Relaxed point defects in SCa (P63/mmc)

Each is one defect in a periodic cell, named by the atoms that it adds and removes. Nearby atoms may have rearranged, and its site needn't be the most stable one. Unless it was free, the lattice is the bulk crystal's, which may come from another functional.

S in place of one Ca atom (Ca107S109, charge +1, atomic moments summing to 0.7 μB), relaxed in r2SCAN:
216
Lattice="12.0451 0 0 6.0226 10.4314 0 0 0 39.8135" pbc="T T T"
S 4.03 0.009 -0.003
S 12.049 0.015 0.013
S 10.049 3.457 0.041
S 12.058 6.962 -0.003
S 8.071 0.025 0.051
Ca 7.938 2.393 1.545
Ca 4.061 2.342 1.595
Ca 12.145 2.348 1.589
Ca 6.031 5.832 1.618
Ca 10.048 5.817 1.625
Ca 14.062 5.812 1.624
Ca 16.112 9.196 1.622
Ca 12.052 9.279 1.641
Ca 8.023 9.276 1.658
S 2.092 1.215 3.226
S 6.089 1.169 3.292
S 8.036 4.623 3.272
S 12.042 4.615 3.302
S 4.04 4.655 3.269
S 6.015 8.101 3.261
S 10.044 8.115 3.298
S 14.066 8.131 3.298
S 10.319 1.061 3.577
S 11.794 0.456 4.936
Ca 2.086 3.499 4.863
Ca 6.021 3.482 4.939
Ca 9.965 3.604 4.94
Ca 4.043 6.986 4.936
Ca 7.984 7.032 4.938
Ca 12.043 6.958 4.937
Ca 10 10.425 4.947
Ca 13.997 10.374 5.023
S 11.989 2.025 6.307
S 3.997 2.319 6.587
S 8.048 2.315 6.58
S 14.01 5.744 6.589
S 6.02 5.79 6.585
S 10.045 5.787 6.607
S 8.045 9.274 6.617
S 12.015 9.258 6.615
S 15.964 9.223 6.658
Ca 4.004 4.638 8.24
Ca 6.019 8.127 8.216
Ca 2.051 1.075 8.259
Ca 9.953 1.077 8.29
Ca 6.007 1.16 8.258
Ca 8.009 4.64 8.255
Ca 12.024 4.765 8.338
Ca 9.999 8.126 8.264
Ca 14.012 8.084 8.285
S 12.03 0.008 9.931
S 6.011 3.471 9.95
S 10.054 3.455 9.906
S 14.007 3.456 9.897
S 4.014 0.002 9.972
S 8.016 6.949 9.959
S 16.045 6.95 9.953
S 12.024 6.964 9.992
S 14.024 10.42 9.976
Ca 1.989 1.157 11.689
Ca 6.014 1.159 11.703
Ca 10.035 1.155 11.701
Ca 4.002 4.638 11.676
Ca 8.024 4.636 11.682
Ca 12.035 4.618 11.717
Ca 6.01 8.109 11.676
Ca 10.015 8.114 11.705
Ca 14.054 8.111 11.712
S 3.999 2.32 13.308
S 8.027 2.322 13.312
S 12.037 2.314 13.322
S 6.014 5.789 13.306
S 10.029 5.788 13.316
S 14.041 5.786 13.314
S 8.015 9.273 13.315
S 12.035 9.267 13.322
S 16.056 9.272 13.318
Ca 4.007 0 14.984
Ca 8.023 0 14.984
Ca 6.015 3.478 14.98
Ca 10.028 3.477 14.99
Ca 14.05 3.478 14.989
Ca 16.056 6.95 14.98
Ca 8.02 6.953 14.98
Ca 12.038 6.953 14.989
Ca 18.062 10.427 14.988
S 2.002 1.159 16.611
S 6.016 1.16 16.608
S 10.032 1.158 16.612
S 4.012 4.637 16.61
S 8.022 4.638 16.61
S 12.039 4.635 16.611
S 6.016 8.109 16.611
S 10.03 8.111 16.609
S 14.05 8.112 16.61
Ca 4.013 2.319 18.271
Ca 8.024 2.319 18.271
Ca 12.041 2.319 18.274
Ca 6.018 5.794 18.275
Ca 10.033 5.794 18.273
Ca 14.05 5.793 18.272
Ca 8.026 9.273 18.271
Ca 12.04 9.275 18.269
Ca 16.057 9.273 18.273
S 4.011 0.001 19.906
S 8.026 0 19.905
S 12.043 0 19.905
S 6.019 3.476 19.907
S 10.033 3.476 19.906
S 14.051 3.476 19.907
S 8.027 6.956 19.905
S 12.043 6.957 19.903
S 16.055 6.955 19.904
Ca 2.003 1.159 21.562
Ca 6.02 1.159 21.561
Ca 10.036 1.158 21.56
Ca 4.012 4.639 21.56
Ca 8.028 4.639 21.56
Ca 12.042 4.638 21.557
Ca 6.019 8.115 21.559
Ca 10.035 8.113 21.56
Ca 14.05 8.114 21.561
S 4.012 2.32 23.199
S 8.028 2.32 23.201
S 12.042 2.322 23.201
S 6.02 5.797 23.202
S 10.035 5.795 23.203
S 14.049 5.794 23.202
S 8.028 9.272 23.202
S 12.042 9.273 23.201
S 16.057 9.273 23.203
Ca 4.014 0.003 24.847
Ca 8.025 0.001 24.848
Ca 12.043 0.003 24.847
Ca 6.019 3.477 24.847
Ca 10.034 3.478 24.85
Ca 14.051 3.477 24.849
Ca 8.028 6.955 24.849
Ca 12.043 6.957 24.848
Ca 16.057 6.954 24.847
S 2.006 1.159 26.497
S 6.02 1.162 26.5
S 10.034 1.159 26.496
S 4.013 4.638 26.497
S 8.025 4.636 26.496
S 12.044 4.638 26.497
S 6.019 8.115 26.496
S 10.035 8.116 26.497
S 14.051 8.114 26.497
Ca 4.01 2.32 28.136
Ca 8.03 2.319 28.136
Ca 12.042 2.317 28.133
Ca 6.02 5.797 28.136
Ca 10.033 5.795 28.133
Ca 14.052 5.796 28.135
Ca 8.025 9.274 28.134
Ca 12.044 9.273 28.135
Ca 16.059 9.274 28.134
S 4.013 0 29.857
S 8.03 0 29.858
S 12.042 0.001 29.857
S 6.02 3.477 29.859
S 10.04 3.479 29.859
S 14.048 3.478 29.859
S 8.029 6.957 29.858
S 12.042 6.953 29.86
S 16.059 6.958 29.859
Ca 4.014 2.321 31.559
Ca 8.033 2.321 31.557
Ca 12.046 2.318 31.559
Ca 6.024 5.798 31.558
Ca 10.035 5.796 31.559
Ca 14.056 5.797 31.559
Ca 8.028 9.279 31.559
Ca 12.047 9.278 31.558
Ca 16.062 9.278 31.56
S 2.009 1.165 33.221
S 6.027 1.166 33.219
S 10.04 1.165 33.221
S 4.019 4.64 33.219
S 8.032 4.638 33.219
S 12.047 4.641 33.215
S 6.025 8.117 33.218
S 10.041 8.117 33.215
S 14.054 8.117 33.215
Ca 0.003 0.005 34.848
Ca 4.02 0.002 34.843
Ca 8.036 0.002 34.847
Ca 6.029 3.484 34.848
Ca 10.044 3.484 34.848
Ca 14.055 3.485 34.846
Ca 8.038 6.961 34.843
Ca 12.049 6.962 34.845
Ca 16.062 6.963 34.845
S 4.023 2.32 36.506
S 8.041 2.32 36.519
S 12.051 2.324 36.519
S 6.032 5.807 36.507
S 10.048 5.802 36.514
S 14.052 5.808 36.508
S 8.037 9.279 36.512
S 12.055 9.28 36.515
S 16.065 9.281 36.519
Ca 2.023 1.16 38.137
Ca 6.028 1.155 38.13
Ca 12.054 4.648 38.138
Ca 4.016 4.651 38.109
Ca 8.049 4.655 38.122
Ca 6.036 8.125 38.137
Ca 10.047 8.125 38.147
Ca 14.058 8.126 38.142
Ca 10.052 1.162 38.151
S 2.034 3.499 39.789
S 6.026 3.505 39.769
S 4.016 6.952 39.785
S 8.045 6.96 39.798

S in place of one Ca atom (Ca107S109, charge -1, atomic moments summing to 0.6 μB), loosely relaxed in r2SCAN:
216
Lattice="12.0451 0 0 6.0226 10.4314 0 0 0 39.8135" pbc="T T T"
Ca 4.025 2.312 1.647
Ca 8.035 2.301 1.623
Ca 12.057 2.31 1.64
Ca 6.019 5.793 1.625
Ca 10.052 5.792 1.626
Ca 14.066 5.786 1.634
Ca 8.036 9.262 1.649
Ca 12.049 9.27 1.639
Ca 16.072 9.264 1.633
S 10.049 1.141 3.236
S 8.04 4.62 3.228
S 12.073 4.637 3.24
S 6.012 8.101 3.245
S 10.06 8.101 3.243
S 6.041 1.149 3.251
S 2.02 1.156 3.254
S 4.019 4.64 3.258
S 14.071 8.102 3.259
Ca 6.03 3.481 4.91
Ca 10.085 3.465 4.887
Ca 4.033 6.942 4.941
Ca 8.032 6.922 4.889
Ca 12.06 6.936 4.908
Ca 14.083 10.429 4.897
Ca 0.046 0.013 4.97
Ca 3.99 0.013 4.971
Ca 2.027 3.424 4.991
S 8.032 9.148 6.43
S 4.108 2.342 6.522
S 8.101 2.341 6.528
S 12.005 2.345 6.505
S 12.089 9.263 6.517
S 6.031 5.787 6.589
S 10.058 5.756 6.552
S 14.056 5.793 6.578
S 16.063 9.275 6.567
Ca 6.126 1.257 8.063
Ca 10.014 8.082 8.074
Ca 10.139 1.182 8.193
Ca 12.086 4.538 8.21
Ca 3.985 4.567 8.215
Ca 8.048 4.634 8.199
Ca 14.068 8.114 8.215
Ca 6.066 8.179 8.189
S 8.78 10.058 9.745
S 8.026 0.024 9.944
S 12.032 6.959 9.946
S 16.062 6.962 9.941
S 10.831 10.112 9.898
S 6.021 3.468 9.957
S 10.021 3.488 9.969
S 8.012 6.928 9.963
S 17.888 10.384 10.043
S 14.039 3.616 10.052
Ca 1.793 1.327 11.62
Ca 14.044 8.133 11.644
Ca 9.991 1.178 11.677
Ca 6.127 1.262 11.747
Ca 8.021 4.646 11.665
Ca 3.986 4.684 11.655
Ca 12.025 4.69 11.663
Ca 5.966 8.131 11.666
Ca 9.996 8.091 11.708
S 3.986 2.323 13.288
S 6.011 5.811 13.339
S 7.996 9.31 13.335
S 12.035 9.299 13.346
S 8.039 2.364 13.381
S 11.971 2.374 13.37
S 10.009 5.818 13.351
S 14.029 5.84 13.357
S 16.02 9.296 13.357
Ca 3.984 0.027 14.944
Ca 8.01 0.012 14.989
Ca 12.021 0.022 14.964
Ca 5.987 3.504 14.97
Ca 10.016 3.518 15.009
Ca 14.035 3.505 14.954
Ca 8 6.995 14.971
Ca 12.03 6.99 14.977
Ca 16.039 6.982 14.966
S 1.988 1.188 16.624
S 5.999 1.184 16.628
S 10.018 1.182 16.642
S 3.994 4.659 16.627
S 8.001 4.667 16.638
S 12.034 4.664 16.637
S 5.999 8.139 16.638
S 10.018 8.142 16.633
S 14.036 8.134 16.647
Ca 3.996 2.34 18.26
Ca 8.009 2.341 18.264
Ca 12.03 2.34 18.263
Ca 6.001 5.818 18.265
Ca 10.02 5.821 18.262
Ca 14.037 5.815 18.268
Ca 8.012 9.299 18.26
Ca 12.026 9.296 18.264
Ca 16.043 9.295 18.27
S 3.999 0.022 19.92
S 8.014 0.021 19.923
S 12.031 0.021 19.922
S 6.006 3.498 19.921
S 10.021 3.499 19.918
S 14.039 3.495 19.922
S 8.014 6.975 19.918
S 12.029 6.975 19.921
S 16.046 6.974 19.924
Ca 1.993 1.176 21.556
Ca 6.009 1.177 21.555
Ca 10.024 1.18 21.555
Ca 4.001 4.653 21.557
Ca 8.018 4.654 21.556
Ca 12.03 4.653 21.555
Ca 6.012 8.132 21.557
Ca 10.023 8.131 21.555
Ca 14.037 8.131 21.557
S 4.003 2.332 23.209
S 8.017 2.332 23.208
S 12.035 2.333 23.209
S 6.011 5.811 23.208
S 10.027 5.812 23.209
S 14.04 5.81 23.209
S 8.02 9.289 23.211
S 12.032 9.288 23.207
S 16.048 9.289 23.206
Ca 8.018 0.012 24.85
Ca 12.033 0.012 24.849
Ca 6.012 3.491 24.848
Ca 10.026 3.491 24.847
Ca 14.043 3.491 24.85
Ca 8.019 6.967 24.849
Ca 12.035 6.969 24.85
Ca 16.05 6.968 24.848
Ca 4.007 0.013 24.852
S 1.997 1.17 26.494
S 6.014 1.173 26.497
S 10.027 1.171 26.497
S 4.006 4.648 26.496
S 8.02 4.646 26.496
S 12.034 4.647 26.496
S 6.012 8.123 26.497
S 10.026 8.122 26.497
S 14.044 8.123 26.497
Ca 4.004 2.327 28.14
Ca 8.022 2.328 28.143
Ca 12.037 2.326 28.141
Ca 6.014 5.803 28.143
Ca 10.028 5.801 28.143
Ca 14.045 5.801 28.142
Ca 8.02 9.283 28.141
Ca 12.037 9.282 28.139
Ca 16.052 9.282 28.141
S 4.008 0.004 29.847
S 8.022 0.003 29.847
S 12.036 0.005 29.846
S 6.013 3.479 29.848
S 10.032 3.479 29.848
S 14.044 3.481 29.849
S 8.022 6.962 29.848
S 12.038 6.96 29.848
S 16.051 6.96 29.849
Ca 4.007 2.319 31.571
Ca 8.025 2.319 31.569
Ca 12.039 2.317 31.57
Ca 6.017 5.796 31.569
Ca 10.031 5.795 31.568
Ca 14.047 5.795 31.571
Ca 8.021 9.278 31.571
Ca 12.04 9.276 31.572
Ca 16.056 9.278 31.571
S 2.003 1.161 33.203
S 6.019 1.163 33.201
S 10.032 1.162 33.204
S 4.012 4.637 33.201
S 8.026 4.636 33.2
S 12.039 4.636 33.2
S 6.018 8.113 33.201
S 10.031 8.112 33.199
S 14.05 8.114 33.199
Ca 4.013 -0.001 34.861
Ca 12.043 -0.001 34.864
Ca 6.021 3.478 34.866
Ca 10.032 3.479 34.866
Ca 14.05 3.478 34.862
Ca 8.027 6.95 34.865
Ca 12.042 6.953 34.862
Ca 16.056 6.952 34.864
Ca 14.047 10.429 34.864
S 4.013 2.316 36.493
S 8.03 2.314 36.493
S 12.045 2.318 36.49
S 6.021 5.794 36.494
S 10.039 5.795 36.493
S 14.051 5.791 36.49
S 8.032 9.27 36.491
S 12.041 9.27 36.491
S 16.06 9.271 36.49
Ca 14.053 8.108 38.15
Ca 2.007 1.153 38.159
Ca 6.023 1.153 38.159
Ca 10.043 1.153 38.157
Ca 4.013 4.633 38.157
Ca 8.033 4.633 38.157
Ca 12.049 4.632 38.159
Ca 6.025 8.113 38.156
Ca 10.039 8.11 38.16
S 2.014 3.47 39.781
S 6.023 3.472 39.775
S 10.045 3.47 39.777
S 4.015 6.953 39.77
S 8.033 6.952 39.777
S 12.056 6.953 39.775
S 6.03 10.426 39.782
S 10.039 10.428 39.782
S 14.059 10.419 39.772

Ca in place of one S atom (Ca109S107, charge +2), relaxed in r2SCAN:
216
Lattice="12.0451 0 0 6.0226 10.4314 0 0 0 39.8135" pbc="T T T"
S 0.006 0.003 -0.003
Ca 4.023 2.322 1.588
Ca 8.043 2.318 1.588
Ca 12.055 2.32 1.594
Ca 6.029 5.807 1.588
Ca 10.048 5.801 1.575
Ca 14.063 5.807 1.589
Ca 8.036 9.28 1.595
Ca 12.061 9.276 1.589
Ca 16.074 9.28 1.604
S 6.043 1.149 3.276
S 2.012 1.161 3.287
S 10.051 1.152 3.32
S 8.036 4.64 3.26
S 12.056 4.649 3.272
S 4.017 4.658 3.276
S 6.023 8.127 3.32
S 10.055 8.115 3.272
S 14.08 8.128 3.32
Ca 6.007 3.468 4.832
Ca 10.045 3.516 4.849
Ca 8.068 6.942 4.849
Ca 0.025 0.014 4.916
Ca 4.033 0.006 4.865
Ca 8.038 0.011 4.905
Ca 2.022 3.489 4.865
Ca 4.029 6.956 4.905
Ca 12.049 6.957 4.879
S 7.972 2.364 6.532
S 6.034 5.722 6.532
S 4.003 2.31 6.567
S 12.073 2.365 6.556
S 10.047 5.801 6.592
S 14.074 5.795 6.577
S 8.085 9.272 6.556
S 12.055 9.291 6.577
S 16.138 9.317 6.872
Ca 9.983 1.482 8.044
Ca 6.274 7.906 8.045
Ca 13.945 8.052 8.148
Ca 2.009 1.161 8.198
Ca 5.976 1.19 8.196
Ca 4.017 4.581 8.195
Ca 8.037 4.64 8.207
Ca 12.078 4.659 8.208
Ca 10.073 8.13 8.208
S 4.001 0.004 9.953
S 8.013 0.064 9.951
S 2.004 3.464 9.953
S 6.035 3.486 9.953
S 10.046 3.534 9.951
S 4.064 6.908 9.951
S 8.082 6.933 9.951
S 12.061 6.964 9.951
Ca 16.424 9.482 9.992
Ca 2.008 1.161 11.704
Ca 5.974 1.19 11.707
Ca 4.016 4.58 11.707
Ca 8.035 4.64 11.693
Ca 12.077 4.661 11.693
Ca 10.073 8.13 11.692
Ca 13.933 8.046 11.755
Ca 9.978 1.502 11.863
Ca 6.289 7.893 11.862
S 16.142 9.319 13.015
S 4 2.309 13.337
S 12.071 2.368 13.348
S 10.045 5.801 13.31
S 14.073 5.795 13.327
S 8.086 9.271 13.348
S 12.054 9.291 13.327
S 7.967 2.366 13.374
S 6.033 5.719 13.374
Ca 0.025 0.015 14.986
Ca 4.03 0.006 15.038
Ca 8.033 0.013 14.999
Ca 2.02 3.49 15.038
Ca 4.027 6.953 14.998
Ca 12.046 6.956 15.024
Ca 6.003 3.467 15.072
Ca 10.043 3.519 15.056
Ca 8.068 6.941 15.056
S 6.04 1.149 16.627
S 2.01 1.162 16.615
S 10.048 1.151 16.58
S 8.033 4.64 16.644
S 4.014 4.658 16.627
S 12.053 4.65 16.631
S 6.02 8.127 16.579
S 10.053 8.115 16.632
S 14.078 8.129 16.58
Ca 4.02 2.322 18.317
Ca 8.041 2.317 18.316
Ca 12.053 2.32 18.309
Ca 6.026 5.808 18.316
Ca 10.045 5.801 18.329
Ca 14.061 5.807 18.315
Ca 8.033 9.28 18.308
Ca 12.059 9.276 18.315
Ca 16.072 9.28 18.298
S 0.003 0.002 19.906
S 4.019 0.002 19.911
S 8.042 0.001 19.91
S 2.012 3.481 19.911
S 6.027 3.481 19.91
S 10.045 3.475 19.913
S 8.031 6.964 19.913
S 12.055 6.961 19.915
S 16.065 6.966 19.91
Ca 2.011 1.162 21.594
Ca 6.028 1.162 21.594
Ca 10.045 1.16 21.596
Ca 4.019 4.641 21.594
Ca 8.033 4.64 21.594
Ca 12.052 4.639 21.596
Ca 6.026 8.12 21.596
Ca 10.043 8.119 21.597
Ca 14.059 8.118 21.597
S 4.018 2.321 23.205
S 8.034 2.321 23.206
S 12.049 2.321 23.207
S 6.026 5.799 23.206
S 10.04 5.797 23.205
S 14.057 5.798 23.207
S 8.033 9.276 23.207
S 12.049 9.276 23.207
S 16.064 9.276 23.209
Ca 0.004 0.003 24.875
Ca 4.019 0.003 24.874
Ca 8.032 0.003 24.875
Ca 2.011 3.48 24.874
Ca 6.025 3.48 24.873
Ca 10.04 3.48 24.875
Ca 4.018 6.956 24.875
Ca 8.033 6.957 24.874
Ca 12.048 6.957 24.873
S 2.01 1.161 26.499
S 6.024 1.162 26.498
S 10.039 1.161 26.498
S 4.017 4.638 26.498
S 8.031 4.638 26.497
S 12.047 4.639 26.498
S 6.024 8.115 26.499
S 10.04 8.115 26.498
S 14.054 8.115 26.498
Ca 4.017 2.32 28.149
Ca 8.031 2.32 28.148
Ca 12.046 2.319 28.148
Ca 6.024 5.796 28.149
Ca 10.038 5.796 28.148
Ca 14.055 5.796 28.149
Ca 8.031 9.274 28.149
Ca 12.046 9.275 28.148
Ca 16.062 9.274 28.149
S 0.001 0.001 29.855
S 4.016 0.001 29.855
S 8.03 0.001 29.855
S 2.007 3.477 29.855
S 6.023 3.477 29.856
S 10.038 3.477 29.855
S 4.016 6.955 29.855
S 8.03 6.954 29.855
S 12.045 6.955 29.855
Ca 4.017 2.32 31.564
Ca 8.033 2.32 31.565
Ca 12.047 2.319 31.565
Ca 6.025 5.796 31.565
Ca 10.039 5.796 31.565
Ca 14.056 5.796 31.564
Ca 8.032 9.274 31.564
Ca 12.047 9.275 31.564
Ca 16.063 9.275 31.564
S 2.012 1.161 33.215
S 6.026 1.162 33.215
S 10.041 1.161 33.215
S 4.019 4.638 33.215
S 8.033 4.638 33.217
S 12.049 4.639 33.216
S 6.026 8.115 33.215
S 10.041 8.115 33.216
S 14.056 8.115 33.215
Ca 0.005 0.003 34.842
Ca 4.021 0.003 34.842
Ca 8.034 0.003 34.842
Ca 2.013 3.481 34.842
Ca 6.027 3.48 34.844
Ca 10.042 3.481 34.843
Ca 4.019 6.956 34.842
Ca 8.035 6.957 34.843
Ca 12.05 6.957 34.843
S 4.02 2.321 36.513
S 8.036 2.321 36.512
S 12.051 2.321 36.511
S 6.028 5.799 36.512
S 10.043 5.798 36.513
S 14.059 5.798 36.511
S 8.036 9.276 36.511
S 12.051 9.276 36.511
S 16.066 9.276 36.509
Ca 2.013 1.162 38.124
Ca 6.03 1.162 38.124
Ca 10.047 1.161 38.122
Ca 4.022 4.641 38.124
Ca 8.036 4.64 38.124
Ca 12.054 4.639 38.123
Ca 6.029 8.121 38.122
Ca 10.045 8.12 38.122
Ca 14.062 8.119 38.121
S 4.022 0.003 39.806
S 8.045 0.001 39.808
S 2.015 3.481 39.807
S 6.03 3.481 39.807
S 10.047 3.475 39.804
S 4.023 6.965 39.808
S 8.034 6.964 39.804
S 12.057 6.961 39.802

Ca in place of one S atom (Ca109S107, charge +4), loosely relaxed in r2SCAN:
216
Lattice="12.0451 0 0 6.0226 10.4314 0 0 0 39.8135" pbc="T T T"
S -0.001 0 0.002
Ca 4.009 2.312 1.528
Ca 8.038 2.312 1.529
Ca 6.024 5.808 1.522
Ca 10.045 5.795 1.534
Ca 14.047 5.795 1.533
Ca 12.046 9.267 1.527
Ca 12.046 2.311 1.568
Ca 8.027 9.272 1.556
Ca 16.065 9.272 1.556
S 6.022 1.151 3.238
S 4 4.649 3.239
S 8.046 4.648 3.241
S 1.991 1.159 3.345
S 10.052 1.16 3.345
S 12.045 4.611 3.338
S 6.022 8.117 3.298
S 10.046 8.103 3.281
S 14.043 8.103 3.28
Ca 6.024 3.506 4.721
Ca 2.063 3.507 4.813
Ca 9.987 3.505 4.816
Ca 8.042 6.945 4.816
Ca 16.049 6.946 4.815
Ca 10.081 10.412 4.799
Ca 14.011 10.411 4.799
Ca 12.046 6.961 4.853
Ca 6.023 10.395 4.892
S 4.136 2.389 6.476
S 7.909 2.388 6.476
S 6.022 5.751 6.512
S 10.023 5.766 6.588
S 14.068 5.766 6.586
S 8.034 9.238 6.622
S 16.053 9.238 6.618
S 12.045 9.279 6.614
S 12.044 2.103 7.088
Ca 2.436 1.134 7.962
Ca 9.611 1.134 7.962
Ca 12.047 4.777 8.14
Ca 6.023 7.923 8.074
Ca 6.024 1.174 8.182
Ca 4.071 4.658 8.171
Ca 7.977 4.658 8.172
Ca 10.045 8.071 8.196
Ca 14.046 8.072 8.196
Ca 12.046 1.897 9.953
S 2.085 3.42 9.953
S 9.962 3.42 9.953
S 6.025 3.464 9.953
S 12.047 6.939 9.953
S 4.068 7.002 9.953
S 7.979 7.001 9.953
S 10.013 10.412 9.953
S 14.083 10.413 9.953
Ca 6.024 1.174 11.725
Ca 4.071 4.658 11.736
Ca 7.977 4.658 11.735
Ca 10.045 8.071 11.711
Ca 14.046 8.072 11.711
Ca 12.047 4.777 11.767
Ca 6.023 7.922 11.833
Ca 2.436 1.134 11.945
Ca 9.611 1.134 11.945
S 12.043 2.103 12.819
S 10.022 5.766 13.319
S 14.068 5.766 13.32
S 8.035 9.237 13.284
S 16.053 9.238 13.288
S 12.044 9.279 13.292
S 4.136 2.388 13.431
S 7.909 2.388 13.431
S 6.022 5.751 13.394
Ca 6.023 10.395 15.014
Ca 2.062 3.506 15.093
Ca 9.988 3.505 15.09
Ca 8.042 6.945 15.092
Ca 16.049 6.946 15.092
Ca 12.046 6.961 15.054
Ca 10.081 10.411 15.108
Ca 14.011 10.411 15.108
Ca 6.024 3.505 15.186
S 1.991 1.159 16.561
S 10.053 1.159 16.562
S 12.045 4.611 16.569
S 6.022 8.116 16.609
S 10.046 8.103 16.626
S 14.043 8.102 16.627
S 6.022 1.151 16.669
S 4 4.648 16.668
S 8.046 4.648 16.666
Ca 12.046 2.311 18.339
Ca 4.009 2.312 18.379
Ca 8.038 2.312 18.378
Ca 6.024 5.807 18.385
Ca 10.045 5.795 18.373
Ca 14.047 5.795 18.374
Ca 8.027 9.271 18.351
Ca 12.046 9.267 18.381
Ca 16.065 9.272 18.351
S 0 0 19.906
S 6.022 3.475 19.923
S 10.047 3.469 19.916
S 14.042 3.469 19.916
S 12.045 6.948 19.925
S 8.033 6.959 19.922
S 16.057 6.959 19.923
S 10.028 10.426 19.921
S 14.061 10.426 19.921
Ca 2.001 1.154 21.635
Ca 6.023 1.156 21.636
Ca 10.045 1.154 21.635
Ca 4.013 4.635 21.635
Ca 8.033 4.635 21.635
Ca 12.045 4.63 21.637
Ca 6.023 8.118 21.635
Ca 10.035 8.112 21.639
Ca 14.056 8.112 21.639
S 4.012 2.315 23.214
S 8.031 2.314 23.214
S 12.045 2.314 23.219
S 6.022 5.793 23.213
S 10.037 5.791 23.216
S 14.052 5.791 23.216
S 8.028 9.27 23.219
S 12.044 9.269 23.215
S 16.061 9.27 23.219
Ca 2.008 3.475 24.9
Ca 6.022 3.474 24.897
Ca 10.036 3.475 24.9
Ca 4.014 6.95 24.9
Ca 8.03 6.95 24.9
Ca 12.045 6.951 24.9
Ca 6.022 10.428 24.903
Ca 10.038 10.429 24.9
Ca 14.051 10.429 24.9
S 2.007 1.156 26.508
S 6.021 1.156 26.506
S 10.036 1.156 26.508
S 4.015 4.632 26.507
S 8.028 4.632 26.507
S 12.044 4.632 26.507
S 6.021 8.109 26.508
S 10.036 8.11 26.507
S 14.051 8.11 26.507
Ca 4.014 2.315 28.159
Ca 8.029 2.315 28.158
Ca 12.044 2.314 28.159
Ca 6.021 5.792 28.159
Ca 10.035 5.792 28.158
Ca 14.053 5.792 28.158
Ca 8.028 9.269 28.159
Ca 12.044 9.27 28.159
Ca 16.06 9.269 28.159
S 2.005 3.474 29.859
S 6.02 3.473 29.859
S 10.035 3.474 29.859
S 12.043 6.95 29.859
S 4.012 6.95 29.859
S 8.028 6.95 29.859
S 6.02 10.427 29.859
S 10.035 10.428 29.859
S 14.05 10.428 29.859
Ca 4.014 2.315 31.56
Ca 8.029 2.315 31.56
Ca 12.044 2.314 31.559
Ca 6.021 5.792 31.56
Ca 10.035 5.792 31.56
Ca 14.053 5.792 31.56
Ca 8.028 9.269 31.559
Ca 12.044 9.27 31.56
Ca 16.06 9.269 31.559
S 2.007 1.156 33.211
S 6.021 1.156 33.213
S 10.036 1.156 33.211
S 4.015 4.632 33.213
S 8.028 4.632 33.213
S 12.044 4.632 33.212
S 6.021 8.109 33.212
S 10.036 8.11 33.213
S 14.051 8.109 33.213
Ca 2.008 3.475 34.819
Ca 6.022 3.474 34.823
Ca 10.036 3.475 34.819
Ca 4.014 6.95 34.82
Ca 8.03 6.95 34.82
Ca 12.045 6.951 34.819
Ca 6.022 10.429 34.817
Ca 10.038 10.429 34.82
Ca 14.051 10.429 34.82
S 4.012 2.315 36.508
S 8.031 2.315 36.508
S 12.044 2.314 36.502
S 6.022 5.794 36.508
S 10.038 5.792 36.505
S 14.051 5.792 36.505
S 8.028 9.27 36.502
S 12.044 9.269 36.506
S 16.061 9.27 36.502
Ca 2.001 1.154 38.086
Ca 6.023 1.156 38.085
Ca 10.045 1.155 38.086
Ca 4.013 4.635 38.086
Ca 8.033 4.635 38.086
Ca 12.045 4.63 38.084
Ca 6.023 8.118 38.085
Ca 10.035 8.112 38.082
Ca 14.056 8.112 38.082
S 6.022 3.475 39.799
S 10.047 3.47 39.806
S 14.042 3.469 39.806
S 12.045 6.948 39.796
S 8.033 6.959 39.799
S 16.057 6.96 39.799
S 10.028 10.426 39.801
S 14.061 10.427 39.801
